Relaxed surfaces of BaTm2O4 (Cmcm)

Miller indices refer to the conventional cell with roughly a = 3.4 Å, b = 11.2 Å, c = 11.4 Å. A slab's termination, or an adsorbate's site, needn't be the most stable one. Unless it was free, the lattice is the bulk crystal's, which may come from another functional.

A (130) slab (10 Ba, 40 O and 20 Tm atoms), relaxed in r2SCAN:
70
Lattice="7.5112 0 0 0 11.3068 0 0 0 27.4533" pbc="T T F"
Ba 7.257 8.48 7.837
O 2.316 8.48 7.942
O 5.102 6.748 8.313
O 5.102 10.212 8.313
Tm 2.933 6.527 8.616
Tm 2.933 10.434 8.616
O 0.64 5.734 8.915
O 0.64 11.226 8.915
Tm 5.949 0.713 9.096
Tm 5.949 4.94 9.096
Ba 1.764 2.827 9.18
O 6.638 2.827 9.168
O 3.758 1.11 9.32
O 3.758 4.544 9.32
O 0.096 8.48 10.423
Ba 5.056 8.48 10.418
O 2.851 6.83 10.712
O 2.851 10.13 10.712
Tm 0.676 6.464 10.995
Tm 0.676 10.496 10.995
O 5.948 0.05 11.217
O 5.948 5.603 11.217
Tm 3.667 0.829 11.482
Tm 3.667 4.825 11.482
O 1.543 1.144 11.782
O 1.543 4.509 11.782
O 4.339 2.827 11.962
Ba 6.963 2.827 11.959
Ba 2.732 8.48 12.926
O 5.352 8.48 12.994
O 0.561 6.805 13.218
O 0.561 10.155 13.218
Tm 5.921 6.437 13.493
Tm 5.921 10.523 13.493
O 3.677 0 13.727
O 3.677 5.653 13.727
Tm 1.433 0.784 13.96
Tm 1.433 4.869 13.96
O 6.793 1.152 14.235
O 6.793 4.501 14.235
O 2.002 2.827 14.459
Ba 4.622 2.827 14.527
Ba 0.39 8.48 15.494
O 3.014 8.48 15.492
O 5.81 6.798 15.671
O 5.81 10.163 15.671
Tm 3.686 6.482 15.971
Tm 3.686 10.478 15.971
O 1.406 5.703 16.236
O 1.406 11.257 16.236
Tm 6.678 0.811 16.459
Tm 6.678 4.843 16.459
O 4.503 1.177 16.741
O 4.503 4.477 16.741
Ba 2.298 2.827 17.036
O 7.258 2.827 17.031
O 3.596 6.763 18.133
O 3.596 10.197 18.133
O 0.716 8.48 18.285
Ba 5.59 8.48 18.273
Tm 1.405 6.366 18.357
Tm 1.405 10.594 18.357
O 6.714 0.081 18.539
O 6.714 5.573 18.539
Tm 4.42 0.873 18.837
Tm 4.42 4.78 18.837
O 2.252 1.095 19.141
O 2.252 4.559 19.141
O 5.038 2.827 19.511
Ba 0.096 2.827 19.617

A (131) slab (10 Ba, 40 O and 20 Tm atoms), relaxed in r2SCAN with the first 27 atoms held:
70
Lattice="7.5112 0 0 2.2691 11.5783 0 0 0 27.824" pbc="T T F"
O 2.973 9.968 11.841
Tm 8.243 10.694 12.246
O 6.078 10.963 12.621
O 5.11 5.141 12.769
Ba 7.291 6.852 12.845
O 2.376 6.834 12.927
Tm 2.945 4.74 12.996
Tm 5.974 3.082 13.12
O 8.215 3.911 13.058
O 6.543 0.987 13.189
Ba 1.628 0.969 13.271
O 3.809 2.68 13.348
O 5.11 8.437 13.495
Tm 2.945 8.706 13.871
O 8.215 9.432 14.275
Tm 5.974 10.158 14.68
O 3.809 10.426 15.055
O 2.84 4.605 15.203
Ba 5.022 6.316 15.279
Tm 8.187 4.203 15.431
O 7.618 6.298 15.362
O 5.946 3.374 15.492
O 4.274 0.451 15.623
Tm 3.704 2.545 15.554
Ba 6.87 0.433 15.705
O 1.54 2.144 15.782
O 2.84 7.9 15.929
Ba 4.299 7.989 7.889
O 2.15 6.258 7.996
O 6.864 7.979 7.992
O 3.883 2.406 8.195
Ba 6.234 2.378 8.161
Tm 7.492 5.943 8.262
Tm 2.999 4.305 8.401
O 5.28 5.1 8.358
O 0.826 3.844 8.511
O 2.131 9.562 8.713
Tm 7.481 9.723 9.068
O 5.166 10.374 9.58
Tm 3.031 11.075 9.932
O 8.335 11.511 10.16
O 7.412 5.735 10.38
Ba 2.117 7.409 10.421
O 4.659 7.387 10.43
O 1.287 1.507 10.632
Ba 3.894 1.469 10.604
O 2.965 4.462 10.616
Tm 5.235 5.299 10.56
Tm 0.721 3.604 10.697
O 6.101 3.221 10.881
O 7.42 8.957 11.051
Tm 5.247 9.218 11.435
Tm 8.234 8.148 16.234
O 5.961 8.835 16.716
Tm 3.756 9.67 17.135
O 9.062 9.905 17.518
O 8.108 4.067 17.581
Tm 5.942 3.628 17.733
O 3.736 2.866 17.761
Tm 1.428 2.009 17.891
Ba 2.72 5.648 17.921
O 6.784 1.703 18.149
O 5.34 5.722 18.058
O 4.277 11.546 18.053
O 8.174 7.305 18.263
Ba 4.535 0.006 18.382
Tm 5.928 7.762 18.657
O 3.737 8.294 18.873
Tm 9.032 8.846 19.294
O 7.044 9.277 19.777

A (110) slab (8 Ba, 32 O and 16 Tm atoms), relaxed in r2SCAN with the first 18 atoms held:
56
Lattice="5.8045 0 0 0 11.3068 0 0 0 28.2803" pbc="T T F"
Ba 2.651 8.48 12.165
O 3.847 0 12.527
O 3.847 5.653 12.527
Ba 5.043 2.827 12.89
O 0.807 6.793 13.366
O 0.807 10.167 13.366
Tm 1.925 0.796 13.706
Tm 1.925 4.857 13.706
O 2.662 2.827 13.929
O 4.053 8.48 14.351
Tm 4.79 6.45 14.575
Tm 4.79 10.511 14.575
O 0.103 1.139 14.914
O 0.103 4.514 14.914
Ba 1.672 8.48 15.39
O 2.868 0 15.753
O 2.868 5.653 15.753
Ba 4.064 2.827 16.116
O 0.874 8.48 7.665
Tm 0.706 6.464 8.411
Tm 0.706 10.496 8.411
O 1.765 0.958 8.487
O 1.765 4.695 8.487
Ba 3.583 8.48 8.88
Ba 0.199 2.827 9.262
O 4.738 5.923 9.461
O 4.738 11.037 9.461
O 1.754 6.879 10.166
O 1.754 10.082 10.166
Tm 2.866 0.792 10.331
Tm 2.866 4.861 10.331
O 3.676 2.827 10.475
O 4.975 8.48 11.046
Tm 5.696 6.435 11.439
Tm 5.696 10.525 11.439
O 1.083 1.13 11.66
O 1.083 4.524 11.66
O 5.632 6.783 16.62
O 5.632 10.177 16.62
Tm 1.02 0.781 16.841
Tm 1.02 4.872 16.841
O 1.741 2.827 17.234
O 3.04 8.48 17.805
Tm 3.849 6.446 17.949
Tm 3.849 10.514 17.949
O 4.961 1.225 18.114
O 4.961 4.428 18.114
O 1.978 0.27 18.82
O 1.978 5.384 18.82
Ba 0.712 8.48 19.018
Ba 3.132 2.827 19.4
O 4.95 6.611 19.794
O 4.95 10.349 19.794
Tm 0.205 0.811 19.869
Tm 0.205 4.842 19.869
O 0.036 2.827 20.615

A (001) slab (2 Ba, 8 O and 4 Tm atoms), relaxed in r2SCAN with the first 5 atoms held:
14
Lattice="3.3708 0 0 1.6854 5.5545 0 0 0 25.4194" pbc="T T F"
Ba 3.371 1.25 11.866
O 3.371 4.828 11.866
O 1.685 2.665 13.553
Tm 3.371 4.058 13.897
O 0 0 14.693
O 3.371 2.79 7.959
Tm 1.685 1.628 8.415
O 3.371 0.07 9.179
Tm 3.371 4.141 9.792
O 1.685 2.707 10.197
Tm 1.685 1.48 15.489
O 3.371 2.901 15.877
O 1.685 0.507 17.363
Ba 1.685 4.37 17.501

A (001) slab (4 Ba, 16 O and 8 Tm atoms), relaxed in r2SCAN:
28
Lattice="5.8045 0 0 -1.9575 6.4512 0 0 0 27.1068" pbc="T T F"
Ba 1.3 0.644 7.904
O 4.833 1.048 8.053
O 2.135 2.406 9.537
O 1.062 5.654 9.616
Tm 3.962 1.204 9.937
Tm 2.737 4.389 10.058
O 3.842 6.425 10.785
O 4.734 3.252 10.859
Tm 0.917 2.021 11.529
Tm -0.108 5.283 11.493
O 1.763 4.058 11.848
O 2.72 0.848 11.888
O 0.202 1.834 13.537
Ba 3.615 2.868 13.534
O -0.777 5.06 13.57
Ba 2.636 6.094 13.573
O 1.742 4.074 15.219
O 2.742 0.832 15.259
Tm 0.87 2.057 15.613
Tm -0.062 5.247 15.578
O 5.712 0.026 16.248
O 4.821 3.2 16.322
Tm 3.716 1.164 17.049
Tm 2.983 4.429 17.17
O 2.04 2.428 17.491
O 1.156 5.632 17.57
O 3.854 4.274 19.054
Ba 0.321 3.869 19.203

A (130) slab (16 Ba, 64 O and 32 Tm atoms), relaxed in r2SCAN with the first 40 atoms held:
112
Lattice="7.5112 0 0 0 11.3068 0 0 0 34.9314" pbc="T T F"
Tm 1.435 0.796 13.965
Tm 1.435 4.857 13.965
O 6.782 1.139 14.274
O 6.782 4.514 14.274
O 2.005 2.827 14.484
Ba 4.601 2.827 14.568
Ba 0.483 8.48 15.378
O 3.08 8.48 15.462
O 5.813 6.793 15.672
O 5.813 10.167 15.672
Tm 3.649 6.45 15.981
Tm 3.649 10.511 15.981
O 1.408 0 16.219
O 1.408 5.653 16.219
Tm 6.677 0.796 16.458
Tm 6.677 4.857 16.458
O 4.513 1.139 16.767
O 4.513 4.514 16.767
O 7.247 2.827 16.976
Ba 2.332 2.827 17.061
Ba 5.726 8.48 17.871
O 0.811 8.48 17.955
O 3.544 6.793 18.164
O 3.544 10.167 18.164
Tm 1.38 6.45 18.473
Tm 1.38 10.511 18.473
O 6.65 0 18.712
O 6.65 5.653 18.712
Tm 4.408 0.796 18.951
Tm 4.408 4.857 18.951
O 2.244 1.139 19.26
O 2.244 4.514 19.26
O 4.978 2.827 19.469
Ba 0.063 2.827 19.553
Ba 3.456 8.48 20.364
O 6.053 8.48 20.448
O 1.275 6.793 20.657
O 1.275 10.167 20.657
Tm 6.622 6.45 20.966
Tm 6.622 10.511 20.966
Ba 7.272 8.48 7.833
O 2.325 8.48 7.95
O 5.106 6.745 8.314
O 5.106 10.215 8.314
Tm 2.937 6.522 8.619
Tm 2.937 10.439 8.619
O 0.645 5.731 8.911
O 0.645 11.229 8.911
Tm 5.952 0.716 9.1
Tm 5.952 4.938 9.1
Ba 1.761 2.827 9.196
O 6.638 2.827 9.185
O 3.763 1.113 9.325
O 3.763 4.54 9.325
O 0.105 8.48 10.421
Ba 5.07 8.48 10.402
O 2.856 6.826 10.715
O 2.856 10.134 10.715
Tm 0.679 6.459 10.995
Tm 0.679 10.502 10.995
O 5.95 0.059 11.222
O 5.95 5.594 11.222
Tm 3.669 0.834 11.487
Tm 3.669 4.819 11.487
O 1.544 1.156 11.776
O 1.544 4.497 11.776
O 4.34 2.827 11.987
Ba 6.95 2.827 11.973
Ba 2.768 8.48 12.899
O 5.369 8.48 12.983
O 0.563 6.788 13.203
O 0.563 10.172 13.203
Tm 5.917 6.436 13.502
Tm 5.917 10.524 13.502
O 3.671 0.002 13.732
O 3.671 5.651 13.732
O 4.387 5.656 21.199
O 4.387 11.305 21.199
Tm 2.14 0.783 21.43
Tm 2.14 4.871 21.43
O 7.494 1.135 21.728
O 7.494 4.518 21.728
O 2.688 2.827 21.949
Ba 5.289 2.827 22.032
O 3.718 8.48 22.944
Ba 1.107 8.48 22.958
O 6.514 6.81 23.156
O 6.514 10.151 23.156
Tm 4.388 6.488 23.445
Tm 4.388 10.473 23.445
O 2.107 5.713 23.71
O 2.107 11.248 23.71
Tm 7.378 0.805 23.936
Tm 7.378 4.848 23.936
O 5.201 1.172 24.217
O 5.201 4.481 24.217
O 0.442 2.827 24.51
Ba 2.988 2.827 24.529
O 4.294 6.766 25.606
O 4.294 10.194 25.606
O 1.419 8.48 25.747
Ba 6.296 8.48 25.736
Tm 2.105 6.369 25.831
Tm 2.105 10.591 25.831
O 7.412 0.077 26.02
O 7.412 5.576 26.02
Tm 5.12 0.868 26.313
Tm 5.12 4.785 26.313
O 2.952 1.092 26.617
O 2.952 4.561 26.617
O 5.732 2.827 26.981
Ba 0.786 2.827 27.098
